Relaxed crystal structures

TiNb2AlB8 (P6/mmm), relaxed in r2SCAN:
{"group": "P6/mmm", "cell": {"a": 3.032, "c": 13.386}, "sites": [["Ti", "1a", 0, 0, 0], ["Nb", "2e", 0, 0, 0.2445], ["Al", "1b", 0, 0, 0.5], ["B", "4h", "1/3", "2/3", 0.119], ["B", "4h", "1/3", "2/3", 0.3791]]}

HfTi2AlB8 (P6/mmm), relaxed in r2SCAN:
{"group": "P6/mmm", "cell": {"a": 3.037, "c": 13.331}, "sites": [["Hf", "1a", 0, 0, 0], ["Ti", "2e", 0, 0, 0.2521], ["Al", "1b", 0, 0, 0.5], ["B", "4h", "1/3", "2/3", 0.1332], ["B", "4h", "1/3", "2/3", 0.3782]]}

Ti3AlB8 (P6/mmm), relaxed in r2SCAN:
{"group": "P6/mmm", "cell": {"a": 3.008, "c": 13.041}, "sites": [["Ti", "1a", 0, 0, 0], ["Ti", "2e", 0, 0, 0.2462], ["Al", "1b", 0, 0, 0.5], ["B", "4h", "1/3", "2/3", 0.1237], ["B", "4h", "1/3", "2/3", 0.3755]]}

Mg2TiAlB8 (P6/mmm), relaxed in r2SCAN:
{"group": "P6/mmm", "cell": {"a": 3.032, "c": 13.563}, "sites": [["Ti", "1a", 0, 0, 0], ["Mg", "2e", 0, 0, 0.2502], ["Al", "1b", 0, 0, 0.5], ["B", "4h", "1/3", "2/3", 0.1182], ["B", "4h", "1/3", "2/3", 0.384]]}

Mg2ZrAlB8 (P6/mmm), relaxed in r2SCAN:
{"group": "P6/mmm", "cell": {"a": 3.071, "c": 13.943}, "sites": [["Zr", "1a", 0, 0, 0], ["Mg", "2e", 0, 0, 0.2555], ["Al", "1b", 0, 0, 0.5], ["B", "4h", "1/3", "2/3", 0.1298], ["B", "4h", "1/3", "2/3", 0.3872]]}

ScMg2AlB8 (P6/mmm), relaxed in r2SCAN:
{"group": "P6/mmm", "cell": {"a": 3.07, "c": 13.772}, "sites": [["Sc", "1a", 0, 0, 0], ["Mg", "2e", 0, 0, 0.2532], ["Al", "1b", 0, 0, 0.5], ["B", "4h", "1/3", "2/3", 0.1269], ["B", "4h", "1/3", "2/3", 0.3859]]}

Mg2HfAlB8 (P6/mmm), relaxed in r2SCAN:
{"group": "P6/mmm", "cell": {"a": 3.065, "c": 13.851}, "sites": [["Hf", "1a", 0, 0, 0], ["Mg", "2e", 0, 0, 0.2548], ["Al", "1b", 0, 0, 0.5], ["B", "4h", "1/3", "2/3", 0.1271], ["B", "4h", "1/3", "2/3", 0.3864]]}

Mg2TiAlB8 (Pmmm), relaxed in r2SCAN:
{"group": "Pmmm", "cell": {"a": 3.04, "b": 5.249, "c": 6.748}, "sites": [["Ti", "1a", 0, 0, 0], ["Al", "1f", 0.5, 0.5, 0], ["Mg", "1c", 0, 0, 0.5], ["Mg", "1h", 0.5, 0.5, 0.5], ["B", "4u", 0, 0.3338, 0.2344], ["B", "4v", 0.5, 0.1672, 0.2365]]}

Li2ZrAlB8 (P6/mmm), relaxed in r2SCAN:
{"group": "P6/mmm", "cell": {"a": 3.061, "c": 13.697}, "sites": [["Zr", "1a", 0, 0, 0], ["Li", "2e", 0, 0, 0.2493], ["Al", "1b", 0, 0, 0.5], ["B", "4h", "1/3", "2/3", 0.1287], ["B", "4h", "1/3", "2/3", 0.3878]]}

Mg2ZrAlB8 (P6/mmm), relaxed in r2SCAN:
{"group": "P6/mmm", "cell": {"a": 3.077, "c": 27.731}, "sites": [["Zr", "2e", 0, 0, 0.0644], ["Mg", "2e", 0, 0, 0.193], ["Al", "2e", 0, 0, 0.3154], ["Mg", "2e", 0, 0, 0.4379], ["B", "2c", "1/3", "2/3", 0], ["B", "4h", "1/3", "2/3", 0.1296], ["B", "4h", "1/3", "2/3", 0.2587], ["B", "4h", "1/3", "2/3", 0.3722], ["B", "2d", "1/3", "2/3", 0.5]]}

Mg2ZrAlB8 (Pm), relaxed in r2SCAN:
{"group": "Pm", "cell": {"a": 8.897, "b": 3.43, "c": 11.156, "beta": 89.86}, "sites": [["Zr", "1a", 0.819, 0, 0.087], ["Zr", "1a", 0.1775, 0, 0.9135], ["Zr", "1a", 0.6804, 0, 0.5896], ["Mg", "1a", 0.3104, 0, 0.4129], ["Mg", "1a", 0.4426, 0, 0.1274], ["Mg", "1a", 0.5522, 0, 0.8781], ["Mg", "1a", 0.0542, 0, 0.6241], ["Mg", "1a", 0.9456, 0, 0.3762], ["Mg", "1a", 0.1409, 0, 0.1835], ["Al", "1a", 0.8581, 0, 0.8208], ["Al", "1a", 0.3574, 0, 0.679], ["Al", "1a", 0.6369, 0, 0.3229], ["B", "1b", 0.0497, 0.5, 0.0649], ["B", "1b", 0.9468, 0.5, 0.9365], ["B", "1b", 0.4469, 0.5, 0.5659], ["B", "1b", 0.5522, 0.5, 0.4378], ["B", "1b", 0.2556, 0.5, 0.0789], ["B", "1b", 0.7436, 0.5, 0.9229], ["B", "1b", 0.2443, 0.5, 0.5799], ["B", "1b", 0.7545, 0.5, 0.4236], ["B", "1b", 0.2967, 0.5, 0.242], ["B", "1b", 0.7013, 0.5, 0.7641], ["B", "1b", 0.2019, 0.5, 0.7386], ["B", "1b", 0.7957, 0.5, 0.2636], ["B", "1b", 0.1294, 0.5, 0.3224], ["B", "1b", 0.868, 0.5, 0.6812], ["B", "1b", 0.3686, 0.5, 0.8213], ["B", "1b", 0.629, 0.5, 0.1825], ["B", "1b", 0.4777, 0.5, 0.2899], ["B", "1b", 0.5205, 0.5, 0.7144], ["B", "1b", 0.0202, 0.5, 0.788], ["B", "1b", 0.9751, 0.5, 0.2146], ["B", "1b", 0.0987, 0.5, 0.4742], ["B", "1b", 0.8986, 0.5, 0.5289], ["B", "1b", 0.3969, 0.5, 0.9736], ["B", "1b", 0.6004, 0.5, 0.0298]]}

MgZrAlB6 (Pbam), relaxed in r2SCAN:
{"group": "Pbam", "cell": {"a": 8.86, "b": 11.137, "c": 3.418}, "sites": [["Zr", "4g", 0.8208, 0.0867, 0], ["Mg", "4g", 0.446, 0.1236, 0], ["Al", "4g", 0.1412, 0.1805, 0], ["B", "4h", 0.052, 0.0646, 0.5], ["B", "4h", 0.2552, 0.0786, 0.5], ["B", "4h", 0.2975, 0.2375, 0.5], ["B", "4h", 0.1308, 0.3199, 0.5], ["B", "4h", 0.4788, 0.2869, 0.5], ["B", "4h", 0.1013, 0.4724, 0.5]]}

Mg2ZrAlB8 (P2/m), relaxed in r2SCAN:
{"group": "P2/m", "cell": {"a": 5.876, "b": 3.471, "c": 11.378, "beta": 90.41}, "sites": [["Zr", "2m", 0.134, 0, 0.1474], ["Mg", "2m", 0.6257, 0, 0.3571], ["Al", "2m", 0.639, 0, 0.0924], ["Mg", "2m", 0.1383, 0, 0.411], ["B", "2n", 0.2962, 0.5, 0.3103], ["B", "2n", 0.7978, 0.5, 0.1853], ["B", "2n", 0.3692, 0.5, 0.4717], ["B", "2n", 0.8688, 0.5, 0.031], ["B", "2n", 0.3863, 0.5, 0.0485], ["B", "2n", 0.8833, 0.5, 0.4511], ["B", "2n", 0.478, 0.5, 0.1943], ["B", "2n", 0.9801, 0.5, 0.3021]]}
